Relaxed surfaces of W6Ti4O25 (Cmcm)

Miller indices refer to the conventional cell with roughly a = 6.9 Å, b = 12.4 Å, c = 27.9 Å. A slab's termination, or an adsorbate's site, needn't be the most stable one. Unless it was free, the lattice is the bulk crystal's, which may come from another functional.

A (110) slab with H2O added as an adsorbate (H2O101Ti16W24), relaxed in r2SCAN with the first 40 atoms held:
143
Lattice="7.1017 0 0 0 27.9271 0 0 0 28.0007" pbc="T T F"
O 3.115 4.044 6.269
O 3.116 9.912 6.269
O 3.183 15.602 6.334
O 3.155 20.944 6.323
O 3.184 26.287 6.336
W 3.1 4.126 7.97
W 3.1 9.835 7.97
W 3.016 15.367 8.01
W 2.89 20.944 8
W 3.015 26.523 8.011
O 2.043 0.096 8.302
O 2.044 13.868 8.304
O 1.952 19.462 8.428
O 1.953 22.428 8.428
O 2.292 5.66 8.488
O 2.291 8.304 8.493
O 2.272 2.677 8.631
O 4.806 4.149 8.57
O 4.807 9.812 8.57
O 2.274 11.287 8.627
O 2.234 16.809 8.723
O 2.231 25.081 8.723
O 4.664 15.19 8.754
O 4.508 20.944 8.848
O 4.662 26.698 8.757
W 0.99 6.98 9.343
Ti 1.054 1.315 9.462
O 6.936 2.665 9.548
O 6.94 11.292 9.547
Ti 1.055 12.645 9.461
Ti 0.94 18.137 9.484
Ti 0.939 23.751 9.483
O 6.988 5.562 9.617
O 6.986 8.395 9.618
O 6.782 16.82 9.553
O 6.78 25.066 9.555
O 6.974 14.001 9.791
O 6.975 27.884 9.793
O 6.808 19.541 9.863
O 6.808 22.346 9.862
Ti 5.949 4.06 10.105
Ti 5.949 9.9 10.105
Ti 5.895 15.388 10.193
Ti 5.892 26.499 10.194
W 5.786 20.944 10.371
O 2.137 6.977 10.897
O 4.538 2.815 11.01
O 4.68 5.538 11.006
O 4.675 8.426 11.002
O 4.544 11.149 11.012
O 2.012 1.308 11.083
O 2.014 12.65 11.082
O 4.447 16.728 11.078
O 4.433 25.164 11.062
O 1.89 18.164 11.158
O 4.429 22.287 11.247
O 1.884 23.724 11.163
O 4.591 14.001 11.255
O 4.433 19.606 11.258
O 4.592 27.891 11.26
W 3.842 6.981 11.543
W 3.725 1.416 11.701
W 3.728 12.548 11.7
W 3.6 18.11 11.747
W 3.597 23.781 11.739
O 6.826 4.05 11.979
O 6.829 9.905 11.975
O 6.73 15.554 12.045
O 6.703 26.309 12.058
O 6.684 20.959 12.18
O 3.752 6.983 13.331
O 3.678 1.581 13.462
O 3.684 12.391 13.461
O 3.586 17.985 13.509
O 3.602 23.909 13.502
W 6.818 4.159 13.744
W 6.82 9.826 13.743
W 6.692 15.405 13.807
W 6.678 26.511 13.815
W 6.602 20.959 13.972
O 5.845 0.065 14.228
O 6.008 5.665 14.243
O 1.425 4.19 14.343
O 5.976 8.347 14.267
O 1.425 9.771 14.342
O 5.814 13.961 14.264
O 5.949 2.79 14.412
O 5.984 11.227 14.385
O 1.308 15.296 14.423
O 1.301 26.609 14.408
O 5.894 16.813 14.489
O 5.694 19.55 14.49
O 5.799 22.429 14.514
O 5.847 25.151 14.56
O 1.178 20.87 14.658
W 4.636 6.983 15.138
Ti 4.522 1.412 15.304
Ti 4.526 12.556 15.308
Ti 4.438 18.063 15.371
Ti 4.418 23.831 15.371
O 3.631 5.56 15.63
O 3.594 8.369 15.648
O 3.461 0 15.686
O 3.421 13.913 15.72
O 3.337 19.489 15.842
O 3.373 22.34 15.765
O 3.664 11.095 15.937
O 3.618 2.829 15.959
Ti 2.381 4.173 16.019
Ti 2.384 9.803 16.018
Ti 2.27 15.305 16.04
O 3.507 16.624 15.971
O 3.412 25.206 15.999
Ti 2.252 26.601 16.032
W 2.302 20.936 16.279
O 5.763 1.215 16.739
O 5.911 6.987 16.656
O 5.763 12.753 16.746
O 1.072 2.867 16.803
O 1.114 11.168 16.767
O 1.046 16.711 16.846
O 0.916 25.29 16.841
O 5.628 18.199 16.912
O 1.009 22.325 17.028
O 5.512 23.688 17.001
O 1.379 5.526 17.053
O 1.349 8.497 17.082
O 1.26 14.116 17.217
O 1.3 27.85 17.194
O 1.052 19.687 17.262
W 0.304 1.406 17.492
W 0.431 6.998 17.496
W 0.311 12.595 17.488
W 0.138 23.83 17.525
W 0.195 18.105 17.578
O 3.392 21.108 18.179
H 3.971 21.882 18.221
H 2.871 21.077 18.992
O 0.122 1.62 19.171
O 0.171 6.979 19.175
O 0.143 12.343 19.162
O 0.171 23.913 19.233
O 0.094 17.886 19.268

A (110) slab with H2O added as an adsorbate (H2O101Ti16W24), relaxed in r2SCAN with the first 40 atoms held:
143
Lattice="7.1017 0 0 0 27.9271 0 0 0 28.0007" pbc="T T F"
O 3.115 4.044 6.269
O 3.116 9.912 6.269
O 3.183 15.602 6.334
O 3.155 20.944 6.323
O 3.184 26.287 6.336
W 3.1 4.126 7.97
W 3.1 9.835 7.97
W 3.016 15.367 8.01
W 2.89 20.944 8
W 3.015 26.523 8.011
O 2.043 0.096 8.302
O 2.044 13.868 8.304
O 1.952 19.462 8.428
O 1.953 22.428 8.428
O 2.292 5.66 8.488
O 2.291 8.304 8.493
O 2.272 2.677 8.631
O 4.806 4.149 8.57
O 4.807 9.812 8.57
O 2.274 11.287 8.627
O 2.234 16.809 8.723
O 2.231 25.081 8.723
O 4.664 15.19 8.754
O 4.508 20.944 8.848
O 4.662 26.698 8.757
W 0.99 6.98 9.343
Ti 1.054 1.315 9.462
O 6.936 2.665 9.548
O 6.94 11.292 9.547
Ti 1.055 12.645 9.461
Ti 0.94 18.137 9.484
Ti 0.939 23.751 9.483
O 6.988 5.562 9.617
O 6.986 8.395 9.618
O 6.782 16.82 9.553
O 6.78 25.066 9.555
O 6.974 14.001 9.791
O 6.975 27.884 9.793
O 6.808 19.541 9.863
O 6.808 22.346 9.862
Ti 5.953 4.062 10.116
Ti 5.948 9.899 10.103
Ti 5.895 15.385 10.193
Ti 5.894 26.503 10.192
W 5.783 20.944 10.365
O 2.131 6.982 10.895
O 4.547 2.812 11.013
O 4.672 5.537 10.989
O 4.673 8.426 11.008
O 4.539 11.152 11.008
O 2.013 1.304 11.08
O 2.01 12.654 11.082
O 4.451 16.73 11.105
O 4.451 25.158 11.106
O 1.891 18.161 11.163
O 1.892 23.726 11.163
O 4.593 27.881 11.235
O 4.589 14.004 11.258
O 4.427 19.605 11.252
O 4.43 22.283 11.253
W 3.838 6.978 11.537
W 3.731 1.406 11.685
W 3.724 12.549 11.699
W 3.599 18.114 11.761
W 3.599 23.773 11.762
O 6.828 4.084 12.006
O 6.819 9.914 11.971
O 6.739 15.544 12.04
O 6.736 26.347 12.044
O 6.671 20.94 12.17
O 3.743 6.959 13.324
O 3.696 1.539 13.444
O 3.674 12.386 13.459
O 3.59 18.018 13.528
O 3.593 23.87 13.529
W 6.797 9.824 13.737
W 6.82 4.168 13.781
W 6.689 15.387 13.8
W 6.71 26.504 13.803
W 6.581 20.947 13.958
O 5.961 8.338 14.249
O 5.81 13.942 14.246
O 5.872 0.042 14.265
O 5.98 5.654 14.31
O 1.401 9.782 14.336
O 5.973 2.764 14.418
O 1.401 4.21 14.408
O 5.955 11.216 14.389
O 1.298 15.272 14.424
O 1.331 26.585 14.401
O 5.885 16.793 14.486
O 5.732 19.514 14.504
O 5.757 22.4 14.49
O 5.882 25.117 14.497
O 1.183 20.94 14.608
W 4.602 6.999 15.137
Ti 4.536 1.413 15.285
Ti 4.515 12.546 15.308
Ti 4.471 18.025 15.397
Ti 4.479 23.855 15.395
O 3.556 8.396 15.613
O 3.466 0.015 15.704
O 3.601 5.596 15.678
O 3.421 13.919 15.713
O 3.608 2.827 15.867
O 3.42 19.513 15.891
O 3.451 22.344 15.878
Ti 2.354 9.813 16.013
O 3.639 11.108 15.951
Ti 2.258 15.287 16.044
O 3.494 16.623 15.953
O 3.48 25.238 15.961
Ti 2.276 26.601 16.028
Ti 2.411 4.193 16.131
W 2.33 20.942 16.161
O 5.817 7.096 16.696
O 5.746 12.763 16.746
O 5.709 1.248 16.794
O 1.048 2.842 16.793
O 1.082 11.168 16.763
O 1.052 16.671 16.862
O 5.611 18.122 16.933
O 5.62 23.774 16.933
O 1.043 25.265 16.884
O 1.209 5.574 16.967
O 1.017 19.647 17.032
O 1.044 22.286 17.005
O 1.33 8.528 17.095
O 1.261 14.096 17.224
O 1.259 27.844 17.158
W 0.28 1.399 17.491
W 0.355 7.056 17.492
W 0.29 12.591 17.495
W 0.215 18.105 17.537
W 0.224 23.807 17.535
O 3.181 4.156 18.194
H 3.64 3.331 18.393
H 2.528 4.295 18.89
O 0.167 1.635 19.18
O 0.155 6.966 19.182
O 0.12 12.33 19.169
O 0.198 18.008 19.237
O 0.208 23.879 19.238

A (110) slab with H2O added as an adsorbate (H2O101Ti16W24), relaxed in r2SCAN with the first 40 atoms held:
143
Lattice="7.1017 0 0 0 27.9271 0 0 0 28.0007" pbc="T T F"
O 3.115 4.044 6.269
O 3.116 9.912 6.269
O 3.183 15.602 6.334
O 3.155 20.944 6.323
O 3.184 26.287 6.336
W 3.1 4.126 7.97
W 3.1 9.835 7.97
W 3.016 15.367 8.01
W 2.89 20.944 8
W 3.015 26.523 8.011
O 2.043 0.096 8.302
O 2.044 13.868 8.304
O 1.952 19.462 8.428
O 1.953 22.428 8.428
O 2.292 5.66 8.488
O 2.291 8.304 8.493
O 2.272 2.677 8.631
O 4.806 4.149 8.57
O 4.807 9.812 8.57
O 2.274 11.287 8.627
O 2.234 16.809 8.723
O 2.231 25.081 8.723
O 4.664 15.19 8.754
O 4.508 20.944 8.848
O 4.662 26.698 8.757
W 0.99 6.98 9.343
Ti 1.054 1.315 9.462
O 6.936 2.665 9.548
O 6.94 11.292 9.547
Ti 1.055 12.645 9.461
Ti 0.94 18.137 9.484
Ti 0.939 23.751 9.483
O 6.988 5.562 9.617
O 6.986 8.395 9.618
O 6.782 16.82 9.553
O 6.78 25.066 9.555
O 6.974 14.001 9.791
O 6.975 27.884 9.793
O 6.808 19.541 9.863
O 6.808 22.346 9.862
Ti 5.949 4.064 10.105
Ti 5.949 9.9 10.104
Ti 5.895 15.382 10.192
Ti 5.897 26.509 10.191
W 5.788 20.943 10.374
O 2.137 6.972 10.897
O 4.542 2.804 10.996
O 4.679 5.531 11.01
O 4.676 8.422 10.993
O 4.541 11.148 11.002
O 2.013 1.303 11.082
O 2.009 12.65 11.079
O 4.434 16.734 11.071
O 1.881 18.17 11.161
O 4.421 19.61 11.237
O 4.424 22.284 11.238
O 1.902 23.723 11.169
O 4.458 25.148 11.174
O 4.588 14.002 11.259
O 4.593 27.879 11.267
W 3.843 6.98 11.541
W 3.728 1.413 11.698
W 3.725 12.544 11.696
W 3.594 18.117 11.735
W 3.596 23.753 11.786
O 6.836 4.058 11.972
O 6.832 9.91 11.966
O 6.712 15.57 12.037
O 6.769 26.366 12.026
O 6.665 20.933 12.2
O 3.759 6.995 13.327
O 3.686 1.604 13.454
O 3.673 12.366 13.452
O 3.595 18.003 13.499
O 3.576 23.771 13.573
W 6.834 4.178 13.737
W 6.829 9.832 13.735
W 6.652 15.395 13.798
W 6.712 26.557 13.779
W 6.615 20.957 14.002
O 5.862 0.094 14.199
O 6.021 5.679 14.235
O 5.774 13.945 14.221
O 1.44 4.212 14.337
O 5.984 8.355 14.257
O 1.435 9.773 14.333
O 5.965 2.809 14.409
O 5.988 11.227 14.379
O 1.256 15.253 14.416
O 1.317 26.663 14.399
O 5.839 16.79 14.5
O 5.803 22.432 14.529
O 5.866 25.168 14.477
O 5.696 19.565 14.571
O 1.174 20.922 14.687
W 4.648 7.001 15.134
Ti 4.549 1.468 15.302
Ti 4.52 12.553 15.306
Ti 4.519 23.927 15.332
Ti 4.404 18.055 15.362
O 3.642 5.576 15.621
O 3.599 8.378 15.649
O 3.495 0.052 15.684
O 3.41 13.895 15.702
O 3.251 19.475 15.81
O 3.664 11.089 15.949
O 3.399 16.625 15.917
O 3.469 25.269 15.876
O 3.634 2.865 15.968
Ti 2.39 4.204 16.019
Ti 2.384 9.806 16.015
Ti 2.232 15.272 16.033
Ti 2.29 26.66 16.017
O 3.58 22.35 16.16
W 2.242 20.822 16.486
O 5.783 1.242 16.736
O 5.922 7 16.651
O 5.767 12.773 16.729
O 1.085 2.892 16.797
O 1.1 11.15 16.756
O 0.926 16.63 16.836
O 5.45 18.097 16.942
O 0.959 22.336 16.927
O 5.571 23.888 16.933
O 1.063 25.289 16.865
H 4.027 22.368 17.027
O 1.392 5.541 17.061
O 1.364 8.501 17.095
O 0.874 19.562 17.153
O 1.315 27.88 17.185
O 1.284 14.071 17.264
W 0.321 1.435 17.493
W 0.436 7.009 17.504
W 0.302 12.57 17.497
W 0.198 23.864 17.507
W 0.053 18 17.568
O 3.016 20.973 18.218
H 2.627 20.515 18.972
O 0.143 1.649 19.172
O 0.168 6.988 19.181
O 0.107 12.29 19.164
O 0.237 23.895 19.209
O 0.025 17.822 19.264

A (110) slab with H2O added as an adsorbate (H2O101Ti16W24), relaxed in r2SCAN with the first 40 atoms held:
143
Lattice="7.1017 0 0 0 27.9271 0 0 0 28.0007" pbc="T T F"
O 3.115 4.044 6.269
O 3.116 9.912 6.269
O 3.183 15.602 6.334
O 3.155 20.944 6.323
O 3.184 26.287 6.336
W 3.1 4.126 7.97
W 3.1 9.835 7.97
W 3.016 15.367 8.01
W 2.89 20.944 8
W 3.015 26.523 8.011
O 2.043 0.096 8.302
O 2.044 13.868 8.304
O 1.952 19.462 8.428
O 1.953 22.428 8.428
O 2.292 5.66 8.488
O 2.291 8.304 8.493
O 2.272 2.677 8.631
O 4.806 4.149 8.57
O 4.807 9.812 8.57
O 2.274 11.287 8.627
O 2.234 16.809 8.723
O 2.231 25.081 8.723
O 4.664 15.19 8.754
O 4.508 20.944 8.848
O 4.662 26.698 8.757
W 0.99 6.98 9.343
Ti 1.054 1.315 9.462
O 6.936 2.665 9.548
O 6.94 11.292 9.547
Ti 1.055 12.645 9.461
Ti 0.94 18.137 9.484
Ti 0.939 23.751 9.483
O 6.988 5.562 9.617
O 6.986 8.395 9.618
O 6.782 16.82 9.553
O 6.78 25.066 9.555
O 6.974 14.001 9.791
O 6.975 27.884 9.793
O 6.808 19.541 9.863
O 6.808 22.346 9.862
Ti 5.949 4.06 10.105
Ti 5.95 9.9 10.105
Ti 5.895 15.388 10.193
Ti 5.892 26.499 10.193
W 5.786 20.944 10.372
O 2.138 6.976 10.896
O 4.538 2.815 11.01
O 4.68 5.538 11.006
O 4.675 8.425 11.003
O 4.544 11.149 11.012
O 2.012 1.308 11.082
O 2.014 12.65 11.082
O 4.448 16.728 11.082
O 4.431 25.164 11.054
O 1.891 18.164 11.157
O 4.43 22.288 11.25
O 1.883 23.723 11.162
O 4.591 14.001 11.254
O 4.435 19.607 11.262
O 4.592 27.891 11.26
W 3.842 6.981 11.544
W 3.725 1.416 11.701
W 3.728 12.548 11.7
W 3.6 18.111 11.749
W 3.597 23.783 11.736
O 6.825 4.049 11.979
O 6.829 9.903 11.975
O 6.732 15.551 12.045
O 6.698 26.304 12.059
O 6.69 20.96 12.179
O 3.752 6.983 13.332
O 3.676 1.582 13.462
O 3.687 12.392 13.46
O 3.581 17.985 13.511
O 3.603 23.92 13.498
W 6.816 4.159 13.745
W 6.82 9.825 13.743
W 6.694 15.408 13.807
W 6.674 26.51 13.816
W 6.595 20.96 13.971
O 5.844 0.068 14.224
O 6.01 5.667 14.242
O 1.423 4.186 14.345
O 5.972 8.35 14.268
O 1.425 9.768 14.343
O 5.815 13.966 14.269
O 5.944 2.792 14.413
O 5.988 11.229 14.383
O 1.31 15.3 14.423
O 1.297 26.608 14.407
O 5.897 16.819 14.484
O 5.673 19.556 14.479
O 5.795 22.434 14.507
O 5.84 25.156 14.566
O 1.16 20.857 14.677
W 4.635 6.982 15.138
Ti 4.52 1.411 15.303
Ti 4.527 12.556 15.308
Ti 4.439 18.064 15.372
Ti 4.411 23.828 15.366
O 3.633 5.555 15.627
O 3.59 8.364 15.651
O 3.419 13.908 15.722
O 3.46 27.922 15.682
O 3.364 22.34 15.752
O 3.668 11.09 15.933
O 3.336 19.487 15.855
O 3.614 2.823 15.962
Ti 2.38 4.171 16.021
Ti 2.384 9.803 16.018
Ti 2.273 15.307 16.039
O 3.518 16.619 15.973
O 3.406 25.201 16.005
Ti 2.25 26.599 16.03
W 2.303 20.935 16.287
O 5.764 1.21 16.736
O 5.91 6.986 16.655
O 5.763 12.751 16.747
O 1.069 2.866 16.807
O 1.12 11.174 16.764
O 1.058 16.718 16.844
O 0.901 25.286 16.833
O 5.641 18.21 16.902
O 1.013 22.326 17.041
O 5.504 23.666 17
O 1.381 5.529 17.051
O 1.346 8.5 17.084
O 1.256 14.122 17.215
O 1.301 27.846 17.196
O 1.067 19.689 17.292
W 0.303 1.402 17.492
W 0.43 6.999 17.496
W 0.313 12.598 17.486
W 0.129 23.827 17.526
W 0.202 18.107 17.583
O 3.41 21.17 18.168
H 3.962 21.967 18.158
H 2.89 21.172 18.981
O 0.117 1.614 19.17
O 0.17 6.978 19.174
O 0.148 12.345 19.16
O 0.161 23.923 19.232
O 0.083 17.868 19.267

A (110) slab with NH3 added as an adsorbate (H3NO100Ti16W24), relaxed in r2SCAN with the first 40 atoms held:
144
Lattice="7.1017 0 0 0 27.9271 0 0 0 28.0007" pbc="T T F"
O 3.115 4.044 6.269
O 3.116 9.912 6.269
O 3.183 15.602 6.334
O 3.155 20.944 6.323
O 3.184 26.287 6.336
W 3.1 4.126 7.97
W 3.1 9.835 7.97
W 3.016 15.367 8.01
W 2.89 20.944 8
W 3.015 26.523 8.011
O 2.043 0.096 8.302
O 2.044 13.868 8.304
O 1.952 19.462 8.428
O 1.953 22.428 8.428
O 2.292 5.66 8.488
O 2.291 8.304 8.493
O 2.272 2.677 8.631
O 4.806 4.149 8.57
O 4.807 9.812 8.57
O 2.274 11.287 8.627
O 2.234 16.809 8.723
O 2.231 25.081 8.723
O 4.664 15.19 8.754
O 4.508 20.944 8.848
O 4.662 26.698 8.757
W 0.99 6.98 9.343
Ti 1.054 1.315 9.462
O 6.936 2.665 9.548
O 6.94 11.292 9.547
Ti 1.055 12.645 9.461
Ti 0.94 18.137 9.484
Ti 0.939 23.751 9.483
O 6.988 5.562 9.617
O 6.986 8.395 9.618
O 6.782 16.82 9.553
O 6.78 25.066 9.555
O 6.974 14.001 9.791
O 6.975 27.884 9.793
O 6.808 19.541 9.863
O 6.808 22.346 9.862
Ti 5.953 4.062 10.118
Ti 5.947 9.898 10.103
Ti 5.895 15.384 10.192
Ti 5.894 26.502 10.191
W 5.782 20.944 10.365
O 2.128 6.984 10.898
O 4.548 2.813 11.01
O 4.67 5.54 10.984
O 4.67 8.429 11.006
O 4.54 11.155 11.014
O 2.014 1.303 11.079
O 2.01 12.654 11.082
O 4.454 16.732 11.107
O 4.449 25.159 11.106
O 1.891 18.16 11.163
O 4.425 19.608 11.248
O 1.892 23.724 11.164
O 4.597 27.881 11.235
O 4.588 14.007 11.254
O 4.432 22.285 11.254
W 3.837 6.979 11.536
W 3.733 1.407 11.681
W 3.724 12.554 11.701
W 3.599 18.117 11.76
W 3.6 23.774 11.763
O 6.825 4.095 12.009
O 6.813 9.907 11.974
O 6.742 15.538 12.04
O 6.742 26.336 12.042
O 6.674 20.932 12.17
O 3.747 6.956 13.323
O 3.697 1.54 13.44
O 3.673 12.401 13.462
O 3.591 18.026 13.527
O 3.595 23.869 13.53
W 6.792 9.859 13.741
W 6.824 4.203 13.785
W 6.688 15.424 13.802
W 6.72 26.537 13.796
W 6.585 20.981 13.956
O 5.942 0.121 14.215
O 6.047 5.732 14.298
O 5.915 8.409 14.295
O 1.396 9.788 14.332
O 5.761 14.021 14.284
O 5.922 2.842 14.443
O 1.4 4.174 14.409
O 5.991 11.292 14.357
O 1.294 15.277 14.428
O 5.932 16.876 14.449
O 1.343 26.566 14.396
O 5.677 19.598 14.533
O 5.824 22.483 14.453
O 5.834 25.204 14.524
O 1.184 20.921 14.609
W 4.603 7.007 15.135
Ti 4.551 1.412 15.267
Ti 4.511 12.561 15.313
Ti 4.477 18.035 15.394
Ti 4.49 23.86 15.391
O 3.493 8.347 15.635
O 3.678 5.534 15.664
O 3.367 13.872 15.75
O 3.559 27.867 15.658
O 3.526 22.291 15.848
O 3.545 2.754 15.89
O 3.696 11.066 15.925
O 3.557 16.578 15.926
O 3.37 19.465 15.916
Ti 2.356 9.835 16.006
Ti 2.262 15.308 16.045
O 3.427 25.175 15.986
Ti 2.298 26.611 16.015
Ti 2.44 4.194 16.146
W 2.343 20.947 16.156
O 5.785 7.121 16.736
O 1.135 11.272 16.699
O 5.745 12.78 16.748
O 5.742 1.27 16.763
O 1.241 5.716 16.777
O 1.113 16.767 16.815
O 1.014 2.97 16.906
O 5.629 18.14 16.924
O 1.108 22.382 16.937
O 5.643 23.796 16.921
O 1.018 25.369 16.95
O 1.332 0.026 17.075
O 1.277 8.638 17.132
O 0.988 19.741 17.084
O 1.22 14.188 17.256
W 0.295 1.445 17.487
W 0.36 7.106 17.453
W 0.3 12.641 17.481
W 0.231 18.154 17.531
W 0.245 23.854 17.527
N 3.128 4.281 18.263
H 3.734 3.498 18.49
H 3.637 5.132 18.478
H 2.329 4.241 18.889
O 0.235 6.874 19.141
O 0.149 12.318 19.146
O 0.145 1.565 19.184
O 0.21 18.001 19.227
O 0.221 23.851 19.231

A (110) slab with NH3 added as an adsorbate (H3NO100Ti16W24), relaxed in r2SCAN with the first 40 atoms held:
144
Lattice="7.1017 0 0 0 27.9271 0 0 0 28.0007" pbc="T T F"
O 3.115 4.044 6.269
O 3.116 9.912 6.269
O 3.183 15.602 6.334
O 3.155 20.944 6.323
O 3.184 26.287 6.336
W 3.1 4.126 7.97
W 3.1 9.835 7.97
W 3.016 15.367 8.01
W 2.89 20.944 8
W 3.015 26.523 8.011
O 2.043 0.096 8.302
O 2.044 13.868 8.304
O 1.952 19.462 8.428
O 1.953 22.428 8.428
O 2.292 5.66 8.488
O 2.291 8.304 8.493
O 2.272 2.677 8.631
O 4.806 4.149 8.57
O 4.807 9.812 8.57
O 2.274 11.287 8.627
O 2.234 16.809 8.723
O 2.231 25.081 8.723
O 4.664 15.19 8.754
O 4.508 20.944 8.848
O 4.662 26.698 8.757
W 0.99 6.98 9.343
Ti 1.054 1.315 9.462
O 6.936 2.665 9.548
O 6.94 11.292 9.547
Ti 1.055 12.645 9.461
Ti 0.94 18.137 9.484
Ti 0.939 23.751 9.483
O 6.988 5.562 9.617
O 6.986 8.395 9.618
O 6.782 16.82 9.553
O 6.78 25.066 9.555
O 6.974 14.001 9.791
O 6.975 27.884 9.793
O 6.808 19.541 9.863
O 6.808 22.346 9.862
Ti 5.948 4.06 10.105
Ti 5.947 9.9 10.102
Ti 5.902 15.384 10.211
Ti 5.894 26.502 10.195
W 5.781 20.944 10.36
O 2.136 6.976 10.896
O 4.539 2.812 11.009
O 4.678 5.534 11.001
O 4.674 8.422 11.009
O 4.533 11.148 10.995
O 2.012 1.307 11.083
O 2.003 12.648 11.084
O 4.463 16.729 11.117
O 4.448 25.163 11.105
O 4.58 14 11.245
O 1.886 18.158 11.162
O 4.417 19.61 11.21
O 1.89 23.726 11.163
O 4.429 22.288 11.25
O 4.593 27.888 11.261
W 3.84 6.976 11.543
W 3.726 1.414 11.702
W 3.72 12.545 11.688
W 3.601 18.123 11.742
W 3.598 23.777 11.761
O 6.828 4.048 11.974
O 6.804 9.915 11.978
O 6.742 26.341 12.042
O 6.743 15.484 12.073
O 6.656 20.935 12.171
O 3.74 6.962 13.33
O 3.684 12.38 13.449
O 3.679 1.582 13.461
O 3.615 18.092 13.507
O 3.591 23.876 13.528
W 6.819 4.144 13.741
W 6.795 9.801 13.743
W 6.696 15.365 13.847
W 6.695 26.517 13.8
W 6.593 20.967 13.958
O 5.83 0.047 14.233
O 5.989 5.635 14.249
O 5.963 8.311 14.245
O 1.424 4.187 14.341
O 1.403 9.72 14.325
O 5.826 13.919 14.346
O 5.966 2.763 14.401
O 5.957 11.186 14.424
O 1.305 26.62 14.424
O 1.266 15.298 14.507
O 5.886 16.799 14.488
O 5.781 19.526 14.542
O 5.751 22.411 14.486
O 5.878 25.126 14.501
O 1.205 20.997 14.578
W 4.626 6.959 15.136
Ti 4.527 1.415 15.307
Ti 4.489 12.514 15.299
Ti 4.49 18.042 15.359
Ti 4.476 23.869 15.394
O 3.603 5.559 15.646
O 3.592 8.361 15.638
O 3.445 0.035 15.706
O 3.424 13.899 15.729
O 3.446 16.671 15.817
O 3.559 11.084 15.906
O 3.445 19.541 15.89
O 3.445 22.367 15.892
O 3.641 2.845 15.96
Ti 2.373 4.152 16.022
Ti 2.341 9.743 16.008
O 3.482 25.258 15.958
Ti 2.264 26.606 16.044
W 2.337 20.952 16.145
Ti 2.323 15.276 16.179
O 5.759 1.202 16.746
O 5.902 6.961 16.654
O 1.083 2.82 16.776
O 0.999 11.025 16.771
O 5.599 12.617 16.851
O 0.984 19.621 16.936
O 5.616 23.776 16.932
O 1.047 25.245 16.877
O 1.075 13.971 17.039
O 1.043 16.652 16.962
O 5.566 18.051 16.967
O 1.028 22.264 17.008
O 1.352 5.459 17.088
O 1.364 8.414 17.094
O 1.283 27.817 17.218
W 0.3 1.385 17.498
W 0.412 6.941 17.514
W 0.201 12.47 17.467
W 0.188 18.112 17.531
W 0.22 23.795 17.533
N 3.21 15.29 18.213
H 3.848 16.074 18.318
H 3.731 14.437 18.391
H 2.492 15.369 18.926
O 0.126 1.632 19.173
O 0.136 6.941 19.191
O 0.166 12.342 19.171
O 0.198 18.093 19.24
O 0.205 23.867 19.236
